Relaxed structures: P-31c Ti6O(10-10) on Pm-3m LaAlO3(110)

2 cells of Ti6O(10-10) on 5 of LaAlO3(110), with [1-210] along [1-10]; the film is strained by +4.7% and +0.0% in the plane and −2.2% along its normal. The learned potential PET-MAD placed the film on the substrate, for up to three pairs of terminations. DFT then relaxed up to 6 Å on each side of the interface, with the rest of the substrate held and the rest of the film rigid, and the same atoms of each slab alone.

The interface (35 Al, 35 La, 117 O and 72 Ti atoms), relaxed in r2SCAN+rVV10:
259
Lattice="0 5.3384 0 -18.8742 0 0 0 0 44.8" pbc="T T F"
O -16.986 4.324 7.089
O -13.211 4.324 7.089
O -9.436 4.324 7.089
O -5.662 4.324 7.089
O -1.887 4.324 7.089
O -15.099 2.528 7.99
O -11.324 2.528 7.99
O -7.549 2.528 7.99
O -3.774 2.528 7.99
O 0.001 2.528 7.99
La -15.099 5.275 8.054
La -11.324 5.275 8.054
La -7.549 5.275 8.054
La -3.774 5.275 8.054
La 0.001 5.275 8.054
Al -16.985 2.824 8.163
Al -13.21 2.824 8.163
Al -9.436 2.824 8.163
Al -5.661 2.824 8.163
Al -1.886 2.824 8.163
O -16.985 1.278 9.298
O -13.21 1.278 9.298
O -9.436 1.278 9.298
O -5.661 1.278 9.298
O -1.886 1.278 9.298
O -16.987 3.895 9.615
O -13.212 3.895 9.615
O -9.437 3.895 9.615
O -5.662 3.895 9.615
O -1.887 3.895 9.615
Al -16.986 0.003 10.773
O -15.099 0.019 10.774
Al -13.211 0.003 10.773
O -11.324 0.019 10.774
Al -9.436 0.003 10.773
O -7.549 0.019 10.774
Al -5.661 0.003 10.773
O -3.775 0.019 10.774
Al -1.887 0.003 10.773
O 0 0.019 10.774
La -15.101 2.647 10.799
La -11.326 2.647 10.799
La -7.551 2.647 10.799
La -3.777 2.647 10.799
La -0.002 2.647 10.799
O -16.986 1.38 12.067
O -13.211 1.38 12.067
O -9.436 1.38 12.067
O -5.662 1.38 12.067
O -1.887 1.38 12.067
O -16.985 4.064 12.181
O -13.21 4.064 12.181
O -9.435 4.064 12.181
O -5.66 4.064 12.181
O -1.885 4.064 12.181
La -15.099 0 13.449
La -11.325 0 13.449
La -7.55 0 13.449
La -3.775 0 13.449
La 0 0 13.449
Al -16.987 2.669 13.449
O -15.099 2.669 13.449
Al -13.212 2.669 13.449
O -11.325 2.669 13.449
Al -9.437 2.669 13.449
O -7.55 2.669 13.449
Al -5.662 2.669 13.449
O -3.775 2.669 13.449
Al -1.887 2.669 13.449
O 0 2.669 13.449
O -16.987 1.335 14.784
O -13.212 1.335 14.784
O -9.437 1.335 14.784
O -5.662 1.335 14.784
O -1.887 1.335 14.784
O -16.987 4.004 14.784
O -13.212 4.004 14.784
O -9.437 4.004 14.784
O -5.662 4.004 14.784
O -1.887 4.004 14.784
Al -16.987 0 16.119
O -15.099 0 16.119
Al -13.212 0 16.119
O -11.325 0 16.119
Al -9.437 0 16.119
O -7.55 0 16.119
Al -5.662 0 16.119
O -3.775 0 16.119
Al -1.887 0 16.119
O 0 0 16.119
La -15.099 2.669 16.119
La -11.325 2.669 16.119
La -7.55 2.669 16.119
La -3.775 2.669 16.119
La 0 2.669 16.119
O -16.987 1.335 17.453
O -13.212 1.335 17.453
O -9.437 1.335 17.453
O -5.662 1.335 17.453
O -1.887 1.335 17.453
O -16.987 4.004 17.453
O -13.212 4.004 17.453
O -9.437 4.004 17.453
O -5.662 4.004 17.453
O -1.887 4.004 17.453
La -15.099 0 18.788
La -11.325 0 18.788
La -7.55 0 18.788
La -3.775 0 18.788
La 0 0 18.788
Al -16.987 2.669 18.788
O -15.099 2.669 18.788
Al -13.212 2.669 18.788
O -11.325 2.669 18.788
Al -9.437 2.669 18.788
O -7.55 2.669 18.788
Al -5.662 2.669 18.788
O -3.775 2.669 18.788
Al -1.887 2.669 18.788
O 0 2.669 18.788
O -5.681 4.071 20.033
O -16.988 1.277 20.108
O -9.423 1.337 20.102
O -1.845 1.282 20.099
O -13.248 1.359 20.146
O -13.237 4.003 20.123
O -9.424 3.99 20.108
O -5.682 1.388 20.159
O -16.97 3.949 20.228
O -1.874 3.947 20.216
O -11.332 0.021 21.273
O -7.592 0.004 21.432
O -3.783 0.015 21.4
La -11.327 2.649 21.399
La -7.567 2.658 21.361
Al -9.501 5.334 21.43
Al -5.669 5.318 21.428
Al -16.956 0.008 21.53
Al -1.906 0.009 21.513
La -18.869 2.691 21.526
La -15.074 2.681 21.456
La -3.776 2.671 21.456
O -15.051 5.337 21.497
Al -13.157 5.331 21.477
O -18.868 5.304 21.562
O -5.693 3.858 22.583
O -16.929 1.464 22.746
O -5.669 1.209 22.841
O -9.56 1.308 22.781
O -1.928 1.446 22.756
O -13.011 3.974 22.818
O -9.578 3.995 22.754
O -13.099 1.296 22.872
O -16.862 4.121 23.03
O -2.04 4.107 23.016
O -7.621 2.597 23.953
Al -9.447 2.674 23.985
Al -5.782 2.665 23.969
La -7.681 5.328 24.015
Al -13.065 2.667 24.096
O -0.001 2.906 24.105
La -14.978 0.046 24.162
La -3.868 0.039 24.21
La -0.004 0.152 24.212
Al -16.85 2.624 24.191
Al -2.015 2.627 24.196
O -3.92 2.679 24.22
O -14.93 2.781 24.164
O -11.253 2.588 24.403
La -11.316 5.263 24.489
O -5.866 4.112 25.162
O -9.266 3.864 25.473
O -13.135 4.123 25.685
Ti -18.849 2.954 26.167
O -17.599 4.66 26.183
O -1.296 4.755 26.224
Ti -7.763 2.58 26.314
Ti -14.435 2.746 26.325
Ti -4.704 2.835 26.394
Ti -6.261 0.171 26.55
Ti -10.502 2.374 26.464
Ti -16.733 1.061 26.595
Ti -2.076 1.237 26.736
Ti -9.263 5.049 27.295
Ti -14.064 0.197 27.396
Ti -2.352 3.792 27.625
O -5.971 2.001 27.678
Ti -16.526 3.701 27.689
Ti -11.985 3.787 27.66
O -15.352 1.901 27.841
Ti -18.817 5.281 27.784
Ti -4.44 0.204 27.899
Ti -6.83 3.886 28.415
Ti -11.719 0.929 28.974
Ti -18.827 2.649 29.023
Ti -9.439 2.756 28.969
O -10.57 4.532 29.025
Ti -7.083 1.168 29.159
Ti -14.004 2.628 29.185
O -1.113 4.419 29.227
Ti -2.252 0.837 29.346
Ti -16.5 1.061 29.274
Ti -4.505 2.528 29.296
Ti -13.997 5.225 30.521
Ti -9.281 5.321 30.458
Ti -16.548 3.642 30.616
Ti -11.753 3.636 30.581
Ti -4.62 5.178 30.574
Ti -7.138 3.52 30.748
Ti -2.324 3.613 30.669
Ti -18.721 5.241 30.653
Ti -16.446 0.831 32.047
Ti -7.009 0.831 32.047
Ti -11.792 0.94 32.037
Ti -2.355 0.94 32.037
Ti -18.724 2.556 32.035
Ti -9.287 2.556 32.035
Ti -14.067 2.67 32.046
Ti -4.63 2.67 32.046
O -15.26 4.419 32.047
O -5.823 4.419 32.047
O -10.542 1.75 33.477
O -1.105 1.75 33.477
Ti -11.735 3.508 33.473
Ti -2.298 3.508 33.473
Ti -16.519 3.646 33.494
Ti -7.082 3.646 33.494
Ti -14.002 5.195 33.492
Ti -4.565 5.195 33.492
Ti -18.78 5.329 33.47
Ti -9.343 5.329 33.47
Ti -11.76 0.897 34.922
Ti -2.323 0.897 34.922
Ti -16.483 0.977 34.883
Ti -7.046 0.977 34.883
Ti -14.037 2.523 34.885
Ti -4.6 2.523 34.885
Ti -18.765 2.602 34.925
Ti -9.327 2.602 34.925
Ti -16.459 3.525 36.322
Ti -7.022 3.525 36.322
Ti -14.057 5.309 36.322
Ti -4.62 5.309 36.322
O -15.261 1.747 36.395
O -5.823 1.747 36.395
Ti -11.818 3.548 36.374
Ti -2.381 3.548 36.374
Ti -18.705 5.28 36.366
Ti -9.268 5.28 36.366
Ti -16.44 0.741 37.693
Ti -11.635 0.706 37.676
Ti -7.003 0.741 37.693
Ti -2.198 0.706 37.676
Ti -14.089 2.755 37.696
Ti -9.445 2.797 37.679
Ti -4.652 2.755 37.696
Ti -0.008 2.797 37.679
O -10.542 4.418 37.738
O -1.105 4.418 37.738

The strained slab of P-31c Ti6O(10-10) alone (12 O and 72 Ti atoms), relaxed in r2SCAN+rVV10:
84
Lattice="0 5.3384 0 -18.8742 0 0 0 0 25.6" pbc="T T F"
Ti -16.445 0.711 7.119
Ti -7.009 0.711 7.119
Ti -14.003 2.826 7.118
Ti -4.565 2.826 7.118
Ti -11.682 0.785 7.171
Ti -2.244 0.785 7.171
Ti -18.765 2.753 7.168
Ti -9.328 2.753 7.168
O -15.224 1.767 8.364
O -5.787 1.767 8.364
Ti -16.401 3.567 8.504
Ti -11.721 3.643 8.495
Ti -6.964 3.567 8.504
Ti -2.283 3.643 8.495
Ti -18.727 5.231 8.495
Ti -9.29 5.231 8.495
Ti -14.047 5.306 8.504
Ti -4.61 5.306 8.504
Ti -11.662 0.838 9.923
Ti -2.225 0.838 9.923
Ti -16.477 1.016 9.908
Ti -7.04 1.016 9.908
Ti -13.969 2.519 9.907
Ti -4.532 2.519 9.907
Ti -18.785 2.695 9.919
Ti -9.347 2.695 9.919
O -10.505 4.436 9.981
O -1.068 4.436 9.981
Ti -16.465 3.631 11.314
Ti -7.028 3.63 11.314
Ti -13.982 5.241 11.313
Ti -4.545 5.241 11.313
Ti -11.768 3.612 11.385
Ti -2.332 3.612 11.385
Ti -18.677 5.259 11.385
Ti -9.24 5.258 11.385
Ti -16.411 0.847 12.787
Ti -6.974 0.847 12.787
Ti -11.757 0.956 12.778
Ti -2.32 0.956 12.778
Ti -18.689 2.572 12.775
Ti -9.252 2.572 12.775
Ti -14.031 2.686 12.787
Ti -4.594 2.686 12.787
O -15.225 4.435 12.787
O -5.788 4.435 12.787
Ti -18.745 0.006 14.21
Ti -9.308 0.006 14.21
O -10.507 1.766 14.218
O -1.07 1.766 14.218
Ti -11.7 3.524 14.213
Ti -2.262 3.524 14.213
Ti -16.484 3.662 14.234
Ti -7.047 3.662 14.234
Ti -13.967 5.211 14.232
Ti -4.53 5.211 14.232
Ti -16.448 0.993 15.623
Ti -7.011 0.993 15.623
Ti -14.002 2.538 15.625
Ti -4.565 2.538 15.625
Ti -11.725 0.913 15.662
Ti -2.288 0.913 15.662
Ti -18.729 2.618 15.666
Ti -9.292 2.618 15.666
O -15.225 1.763 17.135
O -5.788 1.763 17.135
Ti -16.424 3.541 17.062
Ti -6.987 3.541 17.062
Ti -11.783 3.564 17.114
Ti -2.346 3.564 17.114
Ti -18.67 5.296 17.106
Ti -14.022 5.325 17.062
Ti -9.232 5.296 17.106
Ti -4.585 5.325 17.062
Ti -11.6 0.722 18.416
Ti -2.163 0.722 18.416
Ti -16.405 0.757 18.433
Ti -6.968 0.757 18.433
Ti -18.847 2.813 18.419
Ti -14.054 2.771 18.436
Ti -9.41 2.813 18.419
Ti -4.617 2.771 18.436
O -10.507 4.434 18.479
O -1.07 4.434 18.479

The interface (35 Al, 35 La, 117 O and 72 Ti atoms), relaxed in r2SCAN+rVV10:
259
Lattice="0 5.3384 0 -18.8742 0 0 0 0 44.8" pbc="T T F"
O -16.986 4.324 6.907
O -13.211 4.324 6.907
O -9.436 4.324 6.907
O -5.662 4.324 6.907
O -1.887 4.324 6.907
O -15.099 2.528 7.807
O -11.324 2.528 7.807
O -7.549 2.528 7.807
O -3.774 2.528 7.807
O 0.001 2.528 7.807
La -15.099 5.275 7.872
La -11.324 5.275 7.872
La -7.549 5.275 7.872
La -3.774 5.275 7.872
La 0.001 5.275 7.872
Al -16.985 2.824 7.981
Al -13.21 2.824 7.981
Al -9.436 2.824 7.981
Al -5.661 2.824 7.981
Al -1.886 2.824 7.981
O -16.985 1.278 9.116
O -13.21 1.278 9.116
O -9.436 1.278 9.116
O -5.661 1.278 9.116
O -1.886 1.278 9.116
O -16.987 3.895 9.433
O -13.212 3.895 9.433
O -9.437 3.895 9.433
O -5.662 3.895 9.433
O -1.887 3.895 9.433
Al -16.986 0.003 10.59
O -15.099 0.019 10.591
Al -13.211 0.003 10.59
O -11.324 0.019 10.591
Al -9.436 0.003 10.59
O -7.549 0.019 10.591
Al -5.661 0.003 10.59
O -3.775 0.019 10.591
Al -1.887 0.003 10.59
O 0 0.019 10.591
La -15.101 2.647 10.617
La -11.326 2.647 10.617
La -7.551 2.647 10.617
La -3.777 2.647 10.617
La -0.002 2.647 10.617
O -16.986 1.38 11.885
O -13.211 1.38 11.885
O -9.436 1.38 11.885
O -5.662 1.38 11.885
O -1.887 1.38 11.885
O -16.985 4.064 11.999
O -13.21 4.064 11.999
O -9.435 4.064 11.999
O -5.66 4.064 11.999
O -1.885 4.064 11.999
La -15.099 0 13.267
La -11.325 0 13.267
La -7.55 0 13.267
La -3.775 0 13.267
La 0 0 13.267
Al -16.987 2.669 13.267
O -15.099 2.669 13.267
Al -13.212 2.669 13.267
O -11.325 2.669 13.267
Al -9.437 2.669 13.267
O -7.55 2.669 13.267
Al -5.662 2.669 13.267
O -3.775 2.669 13.267
Al -1.887 2.669 13.267
O 0 2.669 13.267
O -16.987 1.335 14.602
O -13.212 1.335 14.602
O -9.437 1.335 14.602
O -5.662 1.335 14.602
O -1.887 1.335 14.602
O -16.987 4.004 14.602
O -13.212 4.004 14.602
O -9.437 4.004 14.602
O -5.662 4.004 14.602
O -1.887 4.004 14.602
Al -16.987 0 15.936
O -15.099 0 15.936
Al -13.212 0 15.936
O -11.325 0 15.936
Al -9.437 0 15.936
O -7.55 0 15.936
Al -5.662 0 15.936
O -3.775 0 15.936
Al -1.887 0 15.936
O 0 0 15.936
La -15.099 2.669 15.936
La -11.325 2.669 15.936
La -7.55 2.669 15.936
La -3.775 2.669 15.936
La 0 2.669 15.936
O -16.987 1.335 17.271
O -13.212 1.335 17.271
O -9.437 1.335 17.271
O -5.662 1.335 17.271
O -1.887 1.335 17.271
O -16.987 4.004 17.271
O -13.212 4.004 17.271
O -9.437 4.004 17.271
O -5.662 4.004 17.271
O -1.887 4.004 17.271
La -15.099 0 18.605
La -11.325 0 18.605
La -7.55 0 18.605
La -3.775 0 18.605
La 0 0 18.605
Al -16.987 2.669 18.605
O -15.099 2.669 18.605
Al -13.212 2.669 18.605
O -11.325 2.669 18.605
Al -9.437 2.669 18.605
O -7.55 2.669 18.605
Al -5.662 2.669 18.605
O -3.775 2.669 18.605
Al -1.887 2.669 18.605
O 0 2.669 18.605
O -9.455 1.283 19.877
O -13.211 4.017 19.913
O -17.038 4.073 19.878
O -5.616 4.055 19.889
O -1.858 4.081 19.896
O -17.012 1.401 20.034
O -13.195 1.352 19.951
O -5.657 1.385 20.003
O -1.863 1.397 20.05
O -9.453 3.961 19.974
O -15.119 0.017 21.163
La -15.091 2.645 21.221
La -11.32 2.666 21.197
La -0.002 2.666 21.239
O -7.535 5.311 21.218
O -11.349 0 21.291
Al -9.422 0.009 21.254
O -3.757 0.043 21.31
La -7.548 2.672 21.268
La -3.779 2.664 21.269
Al -16.963 5.313 21.34
Al -13.249 5.333 21.275
Al -5.653 5.326 21.303
O -18.853 0.048 21.413
Al -1.885 5.321 21.383
O -16.942 3.781 22.445
O -9.392 1.413 22.467
O -1.854 3.767 22.461
O -5.614 3.898 22.498
O -13.351 3.983 22.548
O -13.294 1.296 22.662
O -9.432 4.134 22.676
O -5.728 1.25 22.764
O -16.826 1.196 22.914
O -1.911 1.2 22.932
O -11.329 2.582 23.613
Al -13.11 2.738 23.813
Al -9.498 2.699 23.821
La -11.246 0.115 23.92
Al -16.837 2.737 23.927
O -7.631 2.684 23.878
Al -5.793 2.739 23.875
Al -1.963 2.725 23.972
La -7.671 0.109 24.065
La -14.874 0.011 24.216
La -3.935 0.049 24.218
O -3.866 2.606 24.202
La -18.794 5.32 24.162
O -18.762 2.502 24.341
O -14.941 2.553 24.317
O -16.827 4.241 24.912
O -1.898 4.29 24.898
O -5.801 4.042 25.133
O -12.929 3.949 25.195
O -9.797 3.772 25.393
Ti -9.167 2.159 26.413
Ti -14.235 2.658 26.402
Ti -4.437 2.783 26.411
O -7.987 0.452 26.494
O -17.647 0.726 26.546
Ti -18.75 2.359 26.46
Ti -11.41 3.916 26.578
Ti -16.645 4.181 26.837
Ti -2.013 4.266 26.779
Ti -6.742 4.109 26.866
Ti -6.718 1.43 27.812
Ti -16.323 1.496 27.83
O -12.895 3.366 27.831
Ti -14.086 5.181 27.834
Ti -11.605 1.539 27.88
Ti -2.151 1.619 27.948
O -3.343 3.378 28.014
Ti -4.45 5.171 27.989
Ti -9.25 5.291 28.015
Ti -18.809 0.035 28.078
Ti -9.286 2.643 29.193
Ti -14.115 2.552 29.288
Ti -18.748 2.698 29.285
Ti -4.672 2.607 29.374
Ti -11.608 4.176 29.356
Ti -2.152 4.163 29.54
Ti -16.267 4.369 29.453
Ti -6.814 4.365 29.484
Ti -11.522 1.517 30.746
Ti -4.639 0.013 30.823
Ti -2.076 1.483 30.777
Ti -16.341 1.702 30.814
Ti -6.927 1.683 30.801
O -17.528 3.432 30.807
O -8.108 3.405 30.782
Ti -9.306 5.145 30.787
Ti -18.7 5.19 30.845
Ti -14.056 5.327 30.781
O -12.816 0.775 32.248
O -3.379 0.775 32.248
Ti -14.004 2.528 32.246
Ti -4.567 2.528 32.246
Ti -11.622 4.363 32.246
Ti -2.185 4.363 32.246
Ti -18.788 2.639 32.257
Ti -9.351 2.639 32.257
Ti -16.28 4.252 32.258
Ti -6.843 4.252 32.258
Ti -16.291 1.57 33.639
Ti -6.854 1.57 33.639
Ti -18.776 5.318 33.64
Ti -9.339 5.318 33.64
Ti -11.587 1.574 33.706
Ti -2.15 1.574 33.706
Ti -14.049 5.317 33.704
Ti -4.612 5.317 33.704
O -17.537 0.776 35.081
O -8.1 0.776 35.081
Ti -18.703 2.528 35.104
Ti -9.266 2.528 35.104
Ti -14.063 2.691 35.109
Ti -4.626 2.691 35.109
Ti -11.567 4.207 35.111
Ti -2.13 4.207 35.111
Ti -16.362 4.362 35.108
Ti -6.925 4.362 35.108
Ti -16.313 1.596 36.536
Ti -6.876 1.596 36.536
Ti -11.621 1.666 36.529
Ti -2.184 1.666 36.529
Ti -14.006 5.231 36.525
Ti -4.569 5.231 36.525
Ti -18.757 5.296 36.54
Ti -9.32 5.296 36.54
O -12.816 3.449 36.628
O -3.379 3.449 36.628
Ti -14.058 2.449 37.901
Ti -4.621 2.449 37.901
Ti -18.773 2.531 37.861
Ti -9.336 2.531 37.861
Ti -16.292 4.363 37.862
Ti -11.582 4.45 37.906
Ti -6.855 4.363 37.862
Ti -2.145 4.45 37.906

The strained slab of P-31c Ti6O(10-10) alone (12 O and 72 Ti atoms), relaxed in r2SCAN+rVV10:
84
Lattice="0 5.3384 0 -18.8742 0 0 0 0 25.6" pbc="T T F"
O -17.447 0.757 7.13
O -8.01 0.758 7.13
Ti -18.534 2.397 7.171
Ti -13.911 2.389 7.175
Ti -9.097 2.397 7.171
Ti -4.473 2.389 7.175
Ti -16.357 4.457 7.17
Ti -11.547 4.463 7.174
Ti -6.92 4.457 7.17
Ti -2.11 4.463 7.174
Ti -16.176 1.603 8.487
Ti -11.539 1.623 8.528
Ti -6.739 1.603 8.486
Ti -2.101 1.623 8.528
O -12.728 3.425 8.452
O -3.291 3.425 8.451
Ti -18.717 5.248 8.484
Ti -13.917 5.228 8.527
Ti -9.28 5.248 8.484
Ti -4.48 5.228 8.528
Ti -18.658 2.567 9.928
Ti -9.221 2.567 9.928
Ti -16.234 4.284 9.927
Ti -6.798 4.284 9.927
Ti -13.962 2.647 9.969
Ti -4.525 2.647 9.969
Ti -11.493 4.205 9.968
Ti -2.055 4.205 9.968
Ti -14 0 11.36
Ti -4.563 0 11.36
Ti -11.456 1.513 11.36
Ti -2.019 1.514 11.36
Ti -16.246 1.682 11.373
Ti -6.809 1.682 11.373
O -17.446 3.426 11.375
O -8.009 3.426 11.375
Ti -18.645 5.171 11.372
Ti -9.208 5.171 11.372
O -12.728 0.756 12.818
O -3.291 0.756 12.818
Ti -13.916 2.509 12.817
Ti -4.479 2.509 12.817
Ti -18.7 2.62 12.827
Ti -9.263 2.62 12.827
Ti -16.193 4.233 12.828
Ti -6.755 4.233 12.828
Ti -11.534 4.344 12.816
Ti -2.097 4.344 12.816
Ti -16.204 1.551 14.21
Ti -6.766 1.551 14.21
Ti -18.689 5.299 14.21
Ti -9.251 5.299 14.21
Ti -11.499 1.555 14.276
Ti -2.062 1.555 14.276
Ti -13.961 5.298 14.275
Ti -4.524 5.298 14.275
O -17.449 0.757 15.651
O -8.012 0.757 15.651
Ti -18.615 2.509 15.675
Ti -9.178 2.509 15.675
Ti -13.975 2.671 15.679
Ti -4.538 2.671 15.679
Ti -11.479 4.188 15.681
Ti -2.042 4.188 15.681
Ti -16.274 4.343 15.679
Ti -6.837 4.343 15.679
Ti -16.225 1.577 17.106
Ti -11.533 1.647 17.099
Ti -6.788 1.577 17.106
Ti -2.096 1.647 17.099
Ti -13.918 5.212 17.096
Ti -4.481 5.212 17.096
Ti -18.669 5.277 17.111
Ti -9.232 5.277 17.111
O -12.728 3.43 17.198
O -3.291 3.43 17.198
Ti -18.686 2.512 18.432
Ti -9.248 2.512 18.432
Ti -16.204 4.344 18.433
Ti -6.767 4.344 18.433
Ti -13.97 2.43 18.471
Ti -4.533 2.43 18.471
Ti -11.494 4.431 18.476
Ti -2.057 4.431 18.476

The interface (35 Al, 35 La, 117 O and 72 Ti atoms), relaxed in r2SCAN+rVV10:
259
Lattice="0 5.3384 0 -18.8742 0 0 0 0 44.8" pbc="T T F"
O -16.986 4.324 6.538
O -13.211 4.324 6.538
O -9.436 4.324 6.538
O -5.662 4.324 6.538
O -1.887 4.324 6.538
O -15.099 2.528 7.439
O -11.324 2.528 7.439
O -7.549 2.528 7.439
O -3.774 2.528 7.439
O 0.001 2.528 7.439
La -15.099 5.275 7.503
La -11.324 5.275 7.503
La -7.549 5.275 7.503
La -3.774 5.275 7.503
La 0.001 5.275 7.503
Al -16.985 2.824 7.612
Al -13.21 2.824 7.612
Al -9.436 2.824 7.612
Al -5.661 2.824 7.612
Al -1.886 2.824 7.612
O -16.985 1.278 8.747
O -13.21 1.278 8.747
O -9.436 1.278 8.747
O -5.661 1.278 8.747
O -1.886 1.278 8.747
O -16.987 3.895 9.064
O -13.212 3.895 9.064
O -9.437 3.895 9.064
O -5.662 3.895 9.064
O -1.887 3.895 9.064
Al -16.986 0.003 10.222
O -15.099 0.019 10.223
Al -13.211 0.003 10.222
O -11.324 0.019 10.223
Al -9.436 0.003 10.222
O -7.549 0.019 10.223
Al -5.661 0.003 10.222
O -3.775 0.019 10.223
Al -1.887 0.003 10.222
O 0 0.019 10.223
La -15.101 2.647 10.248
La -11.326 2.647 10.248
La -7.551 2.647 10.248
La -3.777 2.647 10.248
La -0.002 2.647 10.248
O -16.986 1.38 11.516
O -13.211 1.38 11.516
O -9.436 1.38 11.516
O -5.662 1.38 11.516
O -1.887 1.38 11.516
O -16.985 4.064 11.63
O -13.21 4.064 11.63
O -9.435 4.064 11.63
O -5.66 4.064 11.63
O -1.885 4.064 11.63
La -15.099 0 12.898
La -11.325 0 12.898
La -7.55 0 12.898
La -3.775 0 12.898
La 0 0 12.898
Al -16.987 2.669 12.898
O -15.099 2.669 12.898
Al -13.212 2.669 12.898
O -11.325 2.669 12.898
Al -9.437 2.669 12.898
O -7.55 2.669 12.898
Al -5.662 2.669 12.898
O -3.775 2.669 12.898
Al -1.887 2.669 12.898
O 0 2.669 12.898
O -16.987 1.335 14.233
O -13.212 1.335 14.233
O -9.437 1.335 14.233
O -5.662 1.335 14.233
O -1.887 1.335 14.233
O -16.987 4.004 14.233
O -13.212 4.004 14.233
O -9.437 4.004 14.233
O -5.662 4.004 14.233
O -1.887 4.004 14.233
Al -16.987 0 15.567
O -15.099 0 15.567
Al -13.212 0 15.567
O -11.325 0 15.567
Al -9.437 0 15.567
O -7.55 0 15.567
Al -5.662 0 15.567
O -3.775 0 15.567
Al -1.887 0 15.567
O 0 0 15.567
La -15.099 2.669 15.567
La -11.325 2.669 15.567
La -7.55 2.669 15.567
La -3.775 2.669 15.567
La 0 2.669 15.567
O -16.987 1.335 16.902
O -13.212 1.335 16.902
O -9.437 1.335 16.902
O -5.662 1.335 16.902
O -1.887 1.335 16.902
O -16.987 4.004 16.902
O -13.212 4.004 16.902
O -9.437 4.004 16.902
O -5.662 4.004 16.902
O -1.887 4.004 16.902
La -15.099 0 18.237
La -11.325 0 18.237
La -7.55 0 18.237
La -3.775 0 18.237
La 0 0 18.237
Al -16.987 2.669 18.237
O -15.099 2.669 18.237
Al -13.212 2.669 18.237
O -11.325 2.669 18.237
Al -9.437 2.669 18.237
O -7.55 2.669 18.237
Al -5.662 2.669 18.237
O -3.775 2.669 18.237
Al -1.887 2.669 18.237
O 0 2.669 18.237
O -13.224 1.28 19.513
O -1.882 4.019 19.539
O -16.971 4.066 19.527
O -5.68 4.082 19.473
O -9.437 1.378 19.643
O -5.678 1.39 19.629
O -1.881 1.353 19.591
O -13.23 3.949 19.638
O -9.426 4.037 19.551
O -16.967 1.411 19.675
La -3.751 2.63 20.847
O -18.863 0.015 20.86
O -15.106 0.014 20.945
Al -13.214 0.031 20.921
O -11.334 0.018 20.862
O -7.568 0.003 20.948
O -3.758 0.018 20.853
La -18.861 2.662 20.906
La -15.123 2.702 20.884
La -11.324 2.663 20.91
La -7.568 2.663 20.881
Al -9.47 5.328 20.944
Al -5.661 5.3 20.885
Al -1.847 5.324 20.902
Al -16.998 5.336 20.977
O -5.599 3.783 22
O -13.223 1.492 22.129
O -17.041 3.906 22.149
O -1.903 3.923 22.149
O -9.48 3.934 22.202
O -1.823 1.242 22.333
O -9.542 1.239 22.449
O -5.635 1.15 22.351
O -13.158 4.15 22.36
O -17.006 1.218 22.511
O -7.556 2.519 23.416
Al -5.693 2.631 23.46
Al -13.222 2.725 23.469
Al -1.823 2.692 23.483
Al -17.049 2.78 23.548
La -3.784 5.247 23.49
La -7.55 0.03 23.587
O -3.758 2.473 23.59
O -15.151 2.749 23.611
O -0.006 2.672 23.605
Al -9.402 2.767 23.609
La -15.022 0.157 23.721
O -11.303 2.644 23.748
La -11.278 5.29 23.747
La -0.097 5.305 23.886
O -5.712 4.151 24.44
O -2.118 3.977 24.785
O -9.171 4.095 24.902
O -16.95 4.056 24.958
O -13.277 3.779 25.053
Ti -3.378 2.333 25.634
Ti -12.559 1.938 25.811
Ti -15.152 3.227 25.764
Ti -5.477 3.721 26.222
Ti -2.791 4.791 26.557
Ti -8.395 4.518 26.687
Ti -12.739 4.674 26.817
Ti -17.307 4.754 26.83
Ti -5.488 1.026 27.03
Ti -14.861 1.067 27.123
O -2.087 2.913 27.103
O -11.483 2.981 27.07
Ti -1.052 1.222 27.242
Ti -10.418 1.23 27.306
Ti -17.401 2.212 28.317
Ti -0.82 3.874 28.336
O -16.313 0.405 28.365
O -6.871 0.507 28.408
Ti -7.999 2.213 28.38
Ti -10.359 3.837 28.441
Ti -12.869 2.346 28.545
Ti -3.493 2.408 28.476
Ti -15.139 3.989 28.483
Ti -5.755 4.126 28.661
Ti -3.287 5.154 29.688
Ti -17.567 4.96 29.785
Ti -8.165 4.998 29.756
Ti -12.777 5.093 29.764
Ti -15.095 1.238 29.934
Ti -10.289 1.398 29.934
Ti -0.837 1.415 29.905
Ti -5.652 1.282 29.966
O -11.573 0.531 31.287
O -2.136 0.531 31.287
Ti -12.759 2.282 31.287
Ti -3.321 2.282 31.287
Ti -17.542 2.391 31.277
Ti -8.105 2.391 31.277
Ti -15.037 4.006 31.275
Ti -5.6 4.006 31.275
Ti -10.38 4.121 31.286
Ti -0.942 4.121 31.286
Ti -10.319 1.338 32.74
Ti -0.882 1.338 32.74
Ti -15.097 1.45 32.728
Ti -5.66 1.45 32.728
O -16.291 3.2 32.73
O -6.854 3.2 32.73
Ti -17.479 4.952 32.729
Ti -8.042 4.952 32.729
Ti -12.826 5.064 32.739
Ti -3.389 5.064 32.739
Ti -12.826 2.382 34.144
Ti -3.389 2.382 34.144
Ti -10.36 3.965 34.13
Ti -0.923 3.965 34.13
Ti -17.508 2.417 34.194
Ti -8.071 2.417 34.194
Ti -15.065 4.047 34.181
Ti -5.628 4.047 34.181
Ti -10.383 1.42 35.549
Ti -0.946 1.42 35.549
Ti -15.046 1.332 35.645
Ti -5.609 1.332 35.645
O -11.602 3.161 35.596
O -2.165 3.161 35.596
Ti -12.749 4.947 35.6
Ti -3.312 4.947 35.6
Ti -17.57 5.101 35.559
Ti -8.132 5.101 35.559
Ti -15.149 4.177 36.902
Ti -5.712 4.177 36.902
Ti -12.699 2.136 36.981
Ti -3.262 2.136 36.981
Ti -17.389 2.307 36.989
Ti -7.952 2.307 36.989
Ti -10.331 3.93 37.01
Ti -0.894 3.93 37.01
O -16.305 0.538 37.084
O -6.868 0.538 37.084
Ti -10.172 1.302 38.24
Ti -0.735 1.302 38.24
Ti -17.549 4.951 38.305
Ti -8.112 4.951 38.305
